Relaxed structures: Fm-3m Mg2Ge(111) on R-3m Bi2Te3(0001)

1 cell of Mg2Ge(111) on 1 of Bi2Te3(0001), with [01-1] along [1-210]; the film is strained by −2.0% and −2.0% in the plane and +1.1% along its normal. The learned potential PET-MAD placed the film on the substrate, for up to three pairs of terminations. DFT then relaxed up to 6 Å on each side of the interface, with the rest of the substrate held and the rest of the film rigid, and the same atoms of each slab alone.

The interface (6 Bi, 7 Ge, 14 Mg and 9 Te atoms), relaxed in r2SCAN+rVV10:
36
Lattice="4.3932 0 0 -2.1966 3.8046 0 0 0 69.12" pbc="T T F"
Te 0.007 0.005 6.832
Bi 2.203 1.273 8.539
Te 0.003 2.54 10.603
Bi 0 0 12.64
Te 2.197 1.268 14.359
Te 0 2.536 17.371
Bi 0 0 19.09
Te 2.197 1.268 21.128
Bi 0 2.536 23.167
Te 0 0 24.886
Te 2.197 1.268 27.898
Bi 0 2.536 29.617
Te 2.197 3.801 31.705
Bi 2.199 1.26 33.68
Te -0.003 2.531 35.402
Mg -0.015 2.539 38.324
Ge 2.193 3.801 39.234
Mg 2.2 1.26 40.172
Mg 2.187 3.803 41.998
Ge 2.192 1.264 42.983
Mg 0.001 2.529 43.909
Mg 2.197 1.261 45.744
Ge 0.001 2.529 46.679
Mg 2.197 3.797 47.613
Mg 0.001 2.529 49.448
Ge 2.197 3.797 50.382
Mg 2.197 1.261 51.316
Mg 2.197 3.797 53.151
Ge 2.197 1.261 54.086
Mg 0.001 2.529 55.02
Mg 2.197 1.261 56.855
Ge 0.001 2.53 57.771
Mg 2.198 3.798 58.727
Mg 0.001 2.53 60.53
Ge 2.197 3.797 61.538
Mg 2.197 1.262 62.294

The strained slab of Fm-3m Mg2Ge(111) alone (7 Ge and 14 Mg atoms), relaxed in r2SCAN+rVV10:
21
Lattice="4.3932 0 0 -2.1966 3.8046 0 0 0 38.4" pbc="T T F"
Mg -0.005 2.53 7.298
Ge 2.193 3.798 8.034
Mg 2.193 1.261 9.036
Mg 2.191 3.798 10.85
Ge 2.191 1.262 11.796
Mg -0.006 2.53 12.727
Mg 2.191 1.263 14.563
Ge -0.006 2.531 15.497
Mg 2.191 3.799 16.431
Mg -0.006 2.531 18.266
Ge 2.191 3.799 19.2
Mg 2.191 1.262 20.134
Mg 2.191 3.799 21.97
Ge 2.191 1.262 22.904
Mg -0.006 2.53 23.838
Mg 2.191 1.263 25.673
Ge -0.006 2.531 26.59
Mg 2.192 3.8 27.545
Mg -0.006 2.532 29.348
Ge 2.191 3.799 30.356
Mg 2.19 1.264 31.113
